Relaxed crystal structures

Zr4FeN2 (Cmcm), relaxed in r2SCAN:
{"group": "Cmcm", "cell": {"a": 3.3, "b": 11.034, "c": 11.639}, "sites": [["Zr", "4a", 0, 0, 0], ["Zr", "4c", 0, 0.4321, 0.25], ["Zr", "8f", 0, 0.2691, 0.6113], ["Fe", "4c", 0, 0.1088, 0.25], ["N", "8f", 0, 0.3668, 0.0582]]}

UZr2N3 (Pnma), relaxed in r2SCAN:
{"group": "Pnma", "cell": {"a": 6.636, "b": 4.688, "c": 9.932}, "sites": [["U", "4c", 0.128, 0.25, 0.0833], ["Zr", "4c", 0.1185, 0.25, 0.7458], ["Zr", "4c", 0.1248, 0.25, 0.416], ["N", "4c", 0.3662, 0.25, 0.5876], ["N", "4c", 0.3736, 0.25, 0.9169], ["N", "4c", 0.3786, 0.25, 0.2514]]}

UZr2N3 (P-3m1), relaxed in r2SCAN:
{"group": "P-3m1", "cell": {"a": 3.268, "c": 8.361}, "sites": [["U", "1a", 0, 0, 0], ["Zr", "2d", "1/3", "2/3", 0.6611], ["N", "2d", "1/3", "2/3", 0.1905], ["N", "1b", 0, 0, 0.5]]}

Zr2Mn3Os (P63/mmc), relaxed in r2SCAN:
{"group": "P6_3/mmc", "cell": {"a": 5.123, "c": 8.499}, "sites": [["Zr", "4f", "1/3", "2/3", 0.0671], ["Mn", "6h", 0.8305, 0.661, 0.25], ["Os", "2a", 0, 0, 0]]}
